Relaxed crystal structures

NdMnSi2 (Cmcm), relaxed in r2SCAN:
{"group": "Cmcm", "cell": {"a": 4.155, "b": 17.525, "c": 4.071}, "sites": [["Nd", "4c", 0, 0.1001, 0.25], ["Mn", "4c", 0, 0.7505, 0.25], ["Si", "4c", 0, 0.3274, 0.25], ["Si", "4c", 0, 0.4654, 0.25]]}
